Relaxed structures from a DFT study of these cases:
- a Si dangling bond (backed by three O) with added H near the interface of SiO2 on Si(001) (model 3)
- a Si dangling bond (backed by three O) near the interface of SiO2 on Si(001) (model 3)

They can include metastable forms and reference structures, such as a clean host or a free molecule. Learned potentials proposed many of the starting structures, and made any amorphous part.

A periodic cell (H7O69Si133, charge +1), relaxed in r2SCAN:
209
Lattice="10.8886 0 0 0 10.8886 0 0.5359 0.1607 30.0152" pbc="T T T"
O 2.814 8.204 0.141
O 8.302 2.712 0.261
Si 4.404 4.091 0.621
Si 1.665 7.111 0.61
Si 3.935 9.324 0.625
Si 1.291 1.318 0.717
Si 7.246 1.565 0.81
Si 7.449 7.393 0.78
Si 9.145 9.107 0.752
Si 9.392 3.797 0.871
Si 2.825 5.409 1.836
Si 2.829 0.048 1.964
Si 8.295 5.536 2.003
Si 0.093 8.21 1.975
Si 5.574 8.224 1.952
Si 5.662 2.77 2.071
Si 8.307 10.846 2.113
Si 10.926 2.638 2.176
Si 4.217 1.388 3.343
Si 1.488 4.098 3.323
Si 4.218 6.767 3.263
Si 1.454 9.579 3.346
Si 6.96 4.172 3.42
Si 9.71 6.801 3.391
Si 6.84 9.573 3.422
Si 9.633 1.28 3.526
Si 2.847 8.16 4.636
Si 2.848 2.747 4.701
Si 0.161 5.442 4.744
Si 5.542 5.479 4.739
Si 8.275 8.176 4.705
Si 5.528 0.048 4.776
Si 8.285 2.745 4.767
Si 0.144 10.856 4.822
Si 1.498 1.383 6.102
Si 6.909 1.401 6.121
Si 4.197 4.103 6.09
Si 9.676 4.083 6.105
Si 1.515 6.826 6.074
Si 6.924 6.83 6.093
Si 4.169 9.521 6.069
Si 9.627 9.507 6.12
Si 8.292 5.448 7.437
Si 5.552 8.191 7.445
Si 11.013 8.154 7.446
Si 2.834 10.89 7.448
Si 11.02 2.722 7.473
Si 5.555 2.756 7.465
Si 2.852 5.466 7.459
Si 8.28 10.906 7.462
Si 4.193 1.379 8.794
Si 9.645 1.367 8.839
Si 1.496 4.088 8.816
Si 6.937 4.101 8.821
Si 4.213 6.826 8.832
Si 9.66 6.792 8.802
Si 1.465 9.533 8.81
Si 6.903 9.555 8.816
Si 8.277 8.158 10.127
Si 2.861 2.732 10.177
Si 8.281 2.738 10.2
Si 11.015 5.429 10.165
Si 5.586 5.461 10.184
Si 2.832 8.191 10.182
Si 5.538 10.935 10.164
Si 11.008 10.883 10.189
Si 1.506 1.363 11.53
Si 4.234 4.093 11.545
Si 1.491 6.777 11.523
Si 6.952 6.82 11.543
Si 9.614 9.498 11.5
Si 4.179 9.594 11.532
Si 6.871 1.4 11.552
Si 9.666 4.093 11.556
Si 10.949 8.089 12.836
Si 5.566 8.226 12.824
Si 8.209 10.848 12.818
Si 11.049 2.719 12.877
Si 2.895 5.456 12.899
Si 8.312 5.458 12.93
Si 5.553 2.773 12.988
Si 2.838 10.93 12.958
Si 9.592 1.316 14.083
Si 1.415 9.439 14.134
Si 1.55 4.069 14.247
Si 4.262 6.897 14.214
Si 6.958 4.154 14.345
Si 9.658 6.793 14.341
Si 6.876 9.53 14.259
Si 4.192 1.417 14.388
Si 10.875 10.752 15.401
Si 8.366 2.678 15.543
Si 2.791 8.177 15.532
Si 11.09 5.401 15.623
Si 5.748 5.747 15.647
Si 8.257 8.199 15.642
Si 5.57 10.905 15.681
Si 3.04 2.984 15.765
O 1.063 0.863 16.136
Si 10.1 3.64 16.799
Si 7.254 1.149 16.928
Si 4.199 4.641 16.881
Si 1.775 6.579 16.93
Si 3.991 9.63 16.889
Si 9.389 9.76 16.916
Si 6.91 7.11 17.23
Si 0.825 2.011 17.25
O 2.337 2.611 17.262
O 3.001 5.621 17.457
O 8.338 10.913 17.456
H 3.105 10.547 17.661
O 6.727 1.985 18.237
O 4.992 4.015 18.167
H 9.707 3.999 18.176
O 1.075 7.232 18.26
Si 5.365 8.488 18.342
O 9.973 9.007 18.261
O 0.345 1.242 18.597
Si 6.294 3.401 18.879
O 7.543 4.443 18.925
O 9.553 6.427 18.935
Si 10.591 7.683 18.971
Si 7.977 6.012 19.104
O 6.005 9.743 19.226
O 4.746 7.462 19.488
Si 10.915 1.189 20.162
O 5.836 3.107 20.397
O 9.31 1.114 20.485
O 10.924 8.108 20.505
O 4.691 0.725 20.73
O 7.735 6.309 20.714
Si 5.645 10.311 20.694
O 0.625 2.52 20.835
O 0.688 10.721 20.767
O 3.266 2.866 21.071
Si 4.527 7.601 21.085
Si 4.74 2.261 21.207
O 3.009 7.162 21.434
O 7.031 10.765 21.376
O 1.56 4.845 21.511
O 4.87 9.135 21.508
Si 10.928 9.409 21.461
Si 8.558 0.245 21.625
Si 1.807 3.236 21.66
O 5.504 6.635 21.941
O 9.392 9.777 21.876
Si 7.011 6.117 22.141
Si 2.343 5.997 22.333
O 6.99 4.541 22.648
O 5.314 2.397 22.751
O 0.851 9.104 22.818
O 8.552 1.16 22.989
O 3.536 5.212 23.1
O 1.83 2.704 23.189
O 7.691 6.947 23.356
Si 6.116 3.533 23.528
O 1.405 6.633 23.478
H 1.097 2.837 23.792
Si 0.698 7.994 23.98
O 10.038 7.657 24.209
Si 8.148 1.141 24.519
O 7.152 2.594 24.625
O 5.293 4.28 24.676
Si 3.91 5.152 24.655
Si 8.595 7.178 24.679
O 7.249 10.782 24.957
O 4.181 6.625 25.237
O 1.324 8.538 25.346
O 2.725 4.406 25.425
O 9.396 1.471 25.454
H 7 2.917 25.534
O 8.701 5.765 25.49
O 8.009 8.342 25.658
O 5.487 8.849 25.783
H 2.834 10.515 25.826
Si 6.946 9.518 25.978
O 0.793 2.736 26.131
Si 4.593 7.645 26.425
Si 2.156 9.375 26.454
Si 10.214 2.242 26.644
Si 2.092 3.585 26.646
O 9.327 3.575 26.937
Si 9.021 5.186 26.976
O 3.273 8.337 27.053
O 3.226 2.597 27.229
O 5.466 4.074 27.39
O 5.439 6.773 27.505
O 7.029 10.167 27.458
O 10.297 5.991 27.573
O 1.135 9.937 27.577
O 5.455 1.408 27.691
O 10.386 1.162 27.824
O 1.689 4.657 27.768
O 7.688 5.386 27.855
Si 4.646 2.783 27.981
Si 6.095 5.414 28.109
Si 6.196 0.201 28.512
Si 0.6 5.519 28.589
Si 11.05 10.751 28.583
O 9.926 9.748 29.181
O 1.378 6.744 29.285
O 5.112 10.167 29.276
H 7.697 7.317 29.36
O 7.222 0.922 29.51
O 4.444 3.097 29.55
O 10.795 4.516 29.625
H 2.352 2.417 29.732
O 5.79 5.323 29.694
O 0.965 0.371 29.874

A periodic cell (H7O69Si133, charge +1), relaxed in r2SCAN:
209
Lattice="10.8886 0 0 0 10.8886 0 0.5359 0.1607 30.0152" pbc="T T T"
O 2.806 8.197 0.131
O 8.321 2.707 0.22
Si 4.384 4.113 0.642
Si 1.654 7.105 0.596
Si 3.924 9.318 0.621
Si 1.285 1.291 0.72
Si 9.128 9.104 0.737
Si 7.245 1.571 0.758
Si 9.435 3.777 0.813
Si 7.443 7.382 0.755
Si 2.81 5.421 1.849
Si 8.324 5.524 1.949
Si 5.572 8.216 1.934
Si 2.831 0.039 1.966
Si 5.673 2.776 2.048
Si 0.084 8.214 1.954
Si 8.291 10.853 2.086
Si 0.042 2.63 2.169
Si 4.226 1.393 3.325
Si 1.483 4.097 3.321
Si 4.218 6.773 3.258
Si 1.45 9.574 3.338
Si 6.984 4.173 3.386
Si 9.71 6.797 3.365
Si 6.835 9.574 3.402
Si 9.625 1.276 3.508
Si 2.848 8.164 4.631
Si 2.854 2.748 4.687
Si 0.157 5.445 4.732
Si 5.558 5.478 4.713
Si 8.276 8.176 4.681
Si 5.53 0.05 4.761
Si 8.289 2.748 4.751
Si 0.141 10.857 4.807
Si 1.501 1.386 6.085
Si 6.913 1.403 6.105
Si 4.208 4.105 6.069
Si 9.677 4.086 6.094
Si 1.516 6.826 6.061
Si 6.928 6.833 6.075
Si 4.171 9.528 6.058
Si 9.627 9.505 6.102
Si 2.861 5.469 7.441
Si 8.295 5.454 7.424
Si 5.557 8.197 7.431
Si 11.016 8.157 7.431
Si 2.837 10.897 7.437
Si 8.284 10.909 7.446
Si 0.138 2.728 7.459
Si 5.56 2.76 7.45
Si 4.199 1.386 8.783
Si 9.65 1.372 8.823
Si 1.503 4.095 8.802
Si 6.94 4.107 8.806
Si 4.217 6.832 8.816
Si 9.664 6.798 8.79
Si 1.468 9.538 8.794
Si 6.908 9.562 8.804
Si 8.284 8.167 10.117
Si 5.547 0.056 10.155
Si 2.867 2.741 10.165
Si 8.286 2.743 10.184
Si 11.023 5.44 10.154
Si 5.592 5.468 10.168
Si 2.837 8.199 10.166
Si 11.013 10.889 10.173
Si 1.512 1.368 11.513
Si 6.882 1.409 11.547
Si 4.241 4.103 11.531
Si 9.671 4.101 11.539
Si 1.495 6.793 11.513
Si 6.957 6.828 11.528
Si 9.62 9.51 11.491
Si 4.185 9.601 11.517
Si 10.958 8.111 12.833
Si 5.574 8.238 12.81
Si 8.223 10.859 12.82
Si 11.051 2.722 12.856
Si 2.904 5.471 12.881
Si 8.318 5.466 12.914
Si 2.846 10.939 12.944
Si 5.561 2.787 12.978
Si 9.609 1.329 14.09
Si 1.424 9.463 14.138
Si 1.554 4.076 14.21
Si 4.271 6.913 14.201
Si 6.964 4.171 14.338
Si 9.658 6.806 14.324
Si 6.881 9.539 14.254
Si 4.202 1.421 14.373
Si 10.876 10.757 15.423
Si 8.364 2.688 15.538
Si 2.808 8.195 15.526
Si 11.097 5.407 15.582
Si 5.757 5.773 15.639
Si 8.246 8.194 15.639
Si 3.046 3.001 15.724
Si 5.578 10.917 15.68
O 1.032 0.826 16.252
Si 10.097 3.668 16.775
Si 4.209 4.648 16.845
Si 7.261 1.157 16.936
Si 1.785 6.574 16.886
Si 4 9.648 16.897
Si 9.378 9.748 16.906
O 2.344 2.648 17.225
Si 6.898 7.133 17.247
Si 0.829 2.062 17.268
O 3.007 5.619 17.43
O 8.348 10.918 17.457
H 3.106 10.575 17.648
O 4.991 4.004 18.129
H 9.706 4.048 18.147
O 1.062 7.2 18.211
O 6.737 1.987 18.252
O 9.978 8.999 18.251
Si 5.374 8.537 18.376
O 0.408 1.444 18.71
Si 6.283 3.407 18.873
O 7.529 4.451 18.927
O 9.538 6.426 18.95
Si 10.596 7.664 18.943
Si 7.956 6.024 19.116
O 5.998 9.8 19.265
O 4.758 7.513 19.527
Si 10.881 1.22 20.225
O 5.783 3.14 20.383
O 9.284 1.139 20.508
O 11.016 8.076 20.46
O 7.692 6.331 20.714
Si 5.634 10.377 20.732
O 4.642 0.77 20.764
O 0.655 10.728 20.758
O 0.561 2.493 21.079
O 3.21 2.893 21.1
Si 4.553 7.654 21.125
Si 4.723 2.308 21.242
Si 10.888 9.382 21.394
O 6.994 10.889 21.426
O 1.547 4.947 21.465
O 3.019 7.247 21.475
Si 8.562 0.209 21.638
Si 1.782 3.363 21.593
O 4.893 9.185 21.553
O 9.307 9.662 21.643
O 5.485 6.656 21.985
Si 6.994 6.103 22.159
Si 2.324 6.093 22.343
O 6.977 4.538 22.621
O 5.2 2.503 22.777
O 0.749 9.146 22.8
O 8.783 0.932 23.066
O 3.45 5.215 23.115
O 1.682 2.97 23.293
O 7.69 6.947 23.357
O 1.345 6.688 23.464
H 0.922 2.463 23.614
Si 6.214 3.483 23.59
Si 0.639 8.054 23.983
H 2.135 3.479 24.087
O 10.001 7.703 24.265
O 7.223 2.545 24.428
Si 8.091 1.18 24.503
Si 3.936 5.112 24.649
O 5.339 4.34 24.657
Si 8.553 7.194 24.704
O 7.18 10.782 24.908
O 2.718 4.146 25.243
O 4.011 6.544 25.35
O 1.332 8.617 25.305
O 9.331 1.425 25.517
O 8.691 5.787 25.511
O 7.934 8.348 25.666
O 5.419 8.81 25.703
H 2.823 10.581 25.848
Si 6.864 9.54 25.919
O 0.746 2.679 26.083
Si 4.533 7.653 26.433
Si 2.135 9.432 26.452
Si 2.012 3.552 26.616
Si 10.147 2.228 26.653
O 9.367 3.608 26.975
Si 8.953 5.185 26.996
O 3.236 8.387 27.059
O 3.104 2.616 27.32
O 5.255 4.158 27.406
O 6.905 10.18 27.408
O 1.599 4.798 27.524
O 5.404 6.828 27.523
O 1.099 9.973 27.564
O 5.357 1.445 27.724
O 10.167 6.037 27.678
O 7.587 5.33 27.83
O 10.382 1.204 27.878
Si 4.557 2.816 28.019
Si 6.005 5.435 28.106
Si 6.137 0.23 28.488
Si 0.564 5.535 28.544
Si 11.022 10.767 28.595
O 9.899 9.749 29.167
O 1.384 6.719 29.265
H 7.689 7.311 29.334
O 5.081 10.19 29.286
O 7.207 0.934 29.461
O 4.395 3.113 29.596
O 10.908 4.431 29.575
H 2.325 2.374 29.713
O 5.744 5.351 29.703
O 0.943 0.333 29.905

A periodic cell (H7O69Si133, net moment 1 μB), relaxed in r2SCAN:
209
Lattice="10.8886 0 0 0 10.8886 0 0.5359 0.1607 30.0152" pbc="T T T"
O 2.818 8.212 0.171
O 8.36 2.695 0.274
Si 4.429 4.146 0.564
Si 1.659 7.113 0.573
Si 3.95 9.325 0.615
Si 1.285 1.248 0.678
Si 7.262 1.572 0.738
Si 7.45 7.344 0.732
Si 9.136 9.061 0.727
Si 9.469 3.789 0.8
Si 2.845 5.428 1.834
Si 5.596 8.202 1.931
Si 2.841 0.039 1.971
Si 5.675 2.785 2.03
Si 8.331 5.513 1.964
Si 0.094 8.205 1.981
Si 8.311 10.836 2.079
Si 0.081 2.621 2.152
Si 4.228 6.775 3.249
Si 4.242 1.396 3.312
Si 1.513 4.094 3.299
Si 1.465 9.572 3.336
Si 6.985 4.163 3.379
Si 9.719 6.785 3.374
Si 6.856 9.564 3.394
Si 9.646 1.276 3.481
Si 2.862 8.161 4.644
Si 2.87 2.747 4.69
Si 0.179 5.431 4.732
Si 5.567 5.479 4.72
Si 8.29 8.169 4.696
Si 5.545 0.047 4.756
Si 8.303 2.74 4.751
Si 0.149 10.854 4.812
Si 1.51 1.384 6.082
Si 6.927 1.396 6.102
Si 4.22 4.104 6.071
Si 9.69 4.08 6.091
Si 1.527 6.819 6.063
Si 6.936 6.829 6.081
Si 4.186 9.53 6.059
Si 9.638 9.504 6.108
Si 8.307 5.448 7.431
Si 0.14 8.152 7.443
Si 5.564 8.194 7.443
Si 2.846 10.894 7.444
Si 0.146 2.722 7.47
Si 5.574 2.756 7.457
Si 2.87 5.465 7.455
Si 8.292 10.906 7.46
Si 4.205 1.385 8.785
Si 9.657 1.369 8.834
Si 1.511 4.089 8.81
Si 6.95 4.104 8.814
Si 4.224 6.83 8.827
Si 9.671 6.794 8.796
Si 1.479 9.533 8.804
Si 6.914 9.558 8.813
Si 8.29 8.161 10.129
Si 2.876 2.737 10.18
Si 8.293 2.742 10.202
Si 11.029 5.433 10.166
Si 5.6 5.466 10.184
Si 2.843 8.194 10.187
Si 5.548 10.942 10.164
Si 11.021 10.884 10.189
Si 1.518 1.366 11.527
Si 4.246 4.101 11.546
Si 1.5 6.782 11.527
Si 6.963 6.826 11.544
Si 9.624 9.503 11.502
Si 4.191 9.6 11.532
Si 6.877 1.411 11.553
Si 9.678 4.099 11.557
Si 10.956 8.094 12.846
Si 5.58 8.235 12.829
Si 8.216 10.856 12.818
Si 11.06 2.72 12.878
Si 2.904 5.459 12.907
Si 8.323 5.465 12.937
Si 5.566 2.789 13
Si 2.85 10.937 12.962
Si 9.596 1.325 14.083
Si 1.426 9.446 14.139
Si 4.275 6.904 14.214
Si 1.559 4.067 14.251
Si 6.891 9.542 14.265
Si 4.201 1.429 14.392
Si 6.97 4.173 14.363
Si 9.662 6.8 14.354
Si 10.88 10.761 15.405
Si 2.809 8.188 15.532
Si 8.385 2.69 15.553
Si 11.098 5.396 15.624
Si 5.758 5.777 15.664
Si 8.261 8.213 15.658
Si 5.584 10.924 15.682
Si 3.04 2.982 15.784
O 1.062 0.898 16.106
Si 10.118 3.642 16.824
Si 7.264 1.169 16.945
Si 4.212 4.645 16.884
Si 1.784 6.583 16.919
Si 3.993 9.663 16.882
Si 9.404 9.772 16.934
Si 0.825 1.991 17.284
O 2.338 2.603 17.273
Si 6.896 7.16 17.259
O 3.007 5.625 17.439
O 8.345 10.925 17.449
H 3.078 10.601 17.589
O 6.75 2.021 18.234
O 5.011 4.022 18.151
H 9.707 4.028 18.185
O 1.072 7.238 18.224
O 9.993 9.016 18.26
Si 5.359 8.575 18.382
O 11.208 1.166 18.579
Si 6.317 3.436 18.895
O 7.558 4.489 18.875
O 9.552 6.455 18.929
Si 10.611 7.692 18.985
Si 7.973 6.054 19.124
O 5.983 9.849 19.227
O 4.714 7.558 19.498
Si 10.939 1.194 20.182
O 5.872 3.177 20.403
O 9.349 1.158 20.543
O 11.015 8.108 20.488
O 4.697 0.841 20.74
O 0.722 2.562 20.678
O 7.684 6.376 20.691
Si 5.647 10.428 20.718
O 0.704 10.729 20.806
O 3.295 2.987 21.052
Si 4.507 7.705 21.111
Si 4.761 2.376 21.26
O 1.588 4.949 21.407
O 7.041 10.875 21.368
O 2.993 7.268 21.457
O 4.856 9.245 21.501
Si 10.916 9.402 21.466
Si 1.805 3.335 21.593
Si 8.591 0.243 21.67
O 9.338 9.697 21.691
O 5.481 6.736 21.936
Si 6.987 6.21 22.162
Si 2.335 6.062 22.319
O 6.957 4.664 22.648
O 5.303 2.528 22.776
O 0.732 9.105 22.875
O 8.72 0.962 23.096
O 1.537 2.804 23.086
O 3.503 5.25 23.092
O 7.686 7.132 23.281
O 1.38 6.658 23.458
Si 6.235 3.571 23.613
H 1.899 3.265 23.852
Si 0.636 7.968 24.031
O 10.024 7.543 24.32
O 7.321 2.72 24.441
Si 8.073 1.293 24.538
Si 3.897 5.117 24.649
O 5.298 4.333 24.682
Si 8.481 7.318 24.699
O 6.996 11.021 24.941
O 2.685 4.235 25.289
O 4.062 6.571 25.319
O 1.332 8.518 25.369
O 8.051 8.696 25.459
O 9.297 1.406 25.581
H 10.14 4.905 25.712
O 8.209 6.073 25.654
O 5.477 8.821 25.689
H 2.806 10.523 25.835
Si 6.852 9.683 25.857
O 0.718 2.673 26.213
Si 4.619 7.633 26.411
Si 2.176 9.356 26.463
Si 1.971 3.603 26.603
Si 10.115 2.212 26.73
Si 9.096 5.131 26.785
O 3.326 8.367 27.075
O 3.092 2.672 27.318
O 9.272 3.464 27.259
O 5.304 4.159 27.407
O 6.904 10.218 27.401
O 5.506 6.814 27.496
O 1.603 4.828 27.581
O 1.189 9.877 27.645
O 5.324 1.461 27.755
O 7.714 5.23 27.847
O 10.108 6.086 27.784
O 10.394 1.088 27.895
Si 4.543 2.859 27.984
Si 6.161 5.412 28.037
Si 6.136 0.258 28.467
Si 0.533 5.579 28.528
Si 11.056 10.688 28.588
O 9.933 9.659 29.176
O 1.379 6.765 29.278
H 7.715 7.258 29.316
O 5.11 10.206 29.311
O 7.207 0.942 29.47
H 2.333 2.288 29.643
O 4.376 3.145 29.587
O 10.992 4.492 29.664
O 5.812 5.362 29.668
O 0.922 0.254 29.961

A periodic cell (H7O69Si133, charge -1), relaxed in r2SCAN:
209
Lattice="10.8886 0 0 0 10.8886 0 0.5359 0.1607 30.0152" pbc="T T T"
O 2.842 8.201 0.168
O 8.359 2.712 0.265
Si 4.427 4.124 0.611
Si 1.691 7.106 0.612
Si 3.96 9.326 0.627
Si 1.299 1.266 0.708
Si 9.163 9.091 0.742
Si 7.274 1.579 0.777
Si 7.476 7.369 0.76
Si 9.48 3.77 0.854
Si 2.85 5.414 1.849
Si 5.603 8.207 1.938
Si 2.849 0.033 1.975
Si 5.692 2.782 2.049
Si 8.349 5.517 1.968
Si 0.113 8.205 1.973
Si 8.32 10.843 2.09
Si 0.073 2.596 2.192
Si 4.248 1.389 3.324
Si 1.516 4.082 3.318
Si 4.245 6.764 3.263
Si 7.002 4.166 3.397
Si 9.736 6.788 3.379
Si 1.475 9.566 3.351
Si 6.863 9.563 3.405
Si 9.648 1.253 3.526
Si 2.87 8.149 4.637
Si 2.877 2.736 4.694
Si 0.183 5.425 4.734
Si 5.577 5.468 4.723
Si 8.298 8.164 4.69
Si 5.55 0.038 4.759
Si 8.307 2.733 4.757
Si 0.161 10.838 4.824
Si 1.52 1.373 6.091
Si 6.929 1.387 6.109
Si 4.227 4.092 6.076
Si 9.697 4.07 6.097
Si 1.536 6.809 6.065
Si 6.946 6.822 6.082
Si 4.191 9.516 6.061
Si 9.645 9.487 6.115
Si 8.311 5.436 7.426
Si 2.875 5.451 7.447
Si 0.142 8.134 7.438
Si 5.571 8.181 7.436
Si 2.852 10.879 7.44
Si 0.152 2.709 7.465
Si 5.574 2.741 7.455
Si 8.297 10.892 7.452
Si 4.209 1.367 8.784
Si 9.662 1.353 8.828
Si 1.516 4.075 8.807
Si 6.954 4.089 8.808
Si 4.23 6.814 8.821
Si 9.675 6.776 8.795
Si 1.481 9.517 8.797
Si 6.92 9.544 8.809
Si 8.292 8.144 10.12
Si 2.877 2.718 10.17
Si 8.295 2.724 10.187
Si 5.601 5.445 10.172
Si 11.029 5.413 10.156
Si 2.845 8.175 10.171
Si 5.552 10.923 10.155
Si 11.022 10.865 10.176
Si 1.518 1.345 11.517
Si 6.882 1.392 11.542
Si 4.25 4.079 11.537
Si 9.678 4.077 11.545
Si 1.501 6.763 11.513
Si 6.964 6.803 11.531
Si 9.628 9.485 11.493
Si 4.191 9.579 11.518
Si 10.959 8.073 12.831
Si 5.574 8.209 12.809
Si 8.218 10.838 12.805
Si 11.055 2.696 12.862
Si 2.902 5.439 12.886
Si 8.321 5.44 12.92
Si 2.849 10.912 12.946
Si 5.567 2.763 12.986
Si 9.596 1.305 14.077
Si 1.428 9.422 14.127
Si 1.556 4.044 14.227
Si 4.266 6.882 14.197
Si 6.886 9.515 14.239
Si 6.969 4.149 14.349
Si 9.661 6.775 14.333
Si 4.201 1.397 14.377
Si 10.88 10.734 15.389
Si 8.379 2.666 15.547
Si 2.807 8.164 15.526
Si 11.096 5.37 15.6
Si 5.747 5.752 15.636
Si 8.251 8.184 15.626
Si 5.576 10.88 15.664
Si 3.038 2.957 15.753
O 1.067 0.852 16.11
Si 10.125 3.615 16.802
Si 7.255 1.124 16.916
Si 4.204 4.617 16.854
Si 1.777 6.553 16.901
Si 3.999 9.62 16.894
Si 9.397 9.736 16.901
O 2.343 2.58 17.246
Si 6.884 7.132 17.22
Si 0.831 1.968 17.264
O 3.004 5.596 17.421
O 8.344 10.89 17.424
H 3.085 10.569 17.589
O 4.995 3.974 18.117
O 6.711 1.95 18.208
H 9.755 4.003 18.173
O 1.06 7.193 18.21
O 9.985 8.974 18.221
Si 5.371 8.536 18.403
O 11.215 1.175 18.577
O 7.566 4.412 18.749
Si 6.309 3.385 18.844
O 9.533 6.417 18.902
Si 7.954 5.984 19.035
Si 10.593 7.654 18.961
O 6 9.826 19.223
O 4.759 7.53 19.547
Si 10.934 1.206 20.176
O 5.882 3.151 20.363
O 9.339 1.198 20.523
O 10.999 8.093 20.455
O 7.566 6.257 20.571
O 4.658 0.833 20.675
O 0.717 2.571 20.683
Si 5.64 10.44 20.696
O 0.671 10.725 20.79
O 3.292 3.013 20.976
Si 4.742 2.367 21.202
Si 4.552 7.703 21.165
O 7.011 10.961 21.344
O 1.599 4.976 21.387
Si 10.865 9.39 21.43
O 3.026 7.291 21.499
O 4.878 9.261 21.51
Si 8.576 0.259 21.627
Si 1.819 3.363 21.56
O 9.278 9.695 21.572
O 5.542 6.778 22.023
Si 7.038 6.145 22.118
Si 2.301 6.098 22.332
O 6.916 4.591 22.599
O 5.241 2.498 22.732
O 0.646 9.109 22.85
O 8.754 0.924 23.077
O 1.595 2.829 23.063
O 3.468 5.281 23.109
O 8.007 6.958 23.078
O 1.286 6.673 23.424
Si 6.2 3.517 23.574
H 1.987 3.288 23.814
Si 0.505 7.975 24.022
O 7.253 2.618 24.4
O 9.915 7.636 24.377
Si 8.087 1.237 24.514
Si 3.919 5.135 24.644
O 5.285 4.292 24.657
Si 8.34 7.097 24.746
O 7.121 10.902 24.966
H 6.917 6.663 25.084
O 2.718 4.247 25.305
O 4.078 6.576 25.334
O 1.314 8.529 25.31
O 9.314 1.469 25.544
O 8.949 5.692 25.517
O 8.108 8.538 25.667
O 5.492 8.861 25.755
H 2.761 10.553 25.776
Si 6.947 9.591 25.934
O 0.762 2.69 26.164
Si 4.598 7.675 26.408
Si 2.131 9.381 26.397
Si 2.031 3.583 26.603
Si 10.169 2.228 26.674
Si 9.019 5.163 27.007
O 3.282 8.405 27.029
O 9.398 3.573 27.138
O 3.128 2.636 27.32
O 5.299 4.17 27.418
O 6.962 10.216 27.454
O 1.635 4.782 27.603
O 5.39 6.854 27.578
O 1.142 9.919 27.578
O 5.38 1.466 27.752
O 7.621 5.374 27.808
O 10.167 6.011 27.83
O 10.391 1.15 27.878
Si 4.574 2.841 28
Si 6.047 5.464 28.078
Si 6.168 0.253 28.491
Si 0.604 5.519 28.595
Si 11.057 10.73 28.567
O 9.941 9.717 29.187
O 1.418 6.726 29.308
H 7.729 7.29 29.344
O 5.114 10.219 29.321
O 7.217 0.955 29.502
O 4.408 3.13 29.595
H 2.359 2.366 29.73
O 11.024 4.432 29.699
O 5.804 5.353 29.701
O 0.969 0.306 29.902
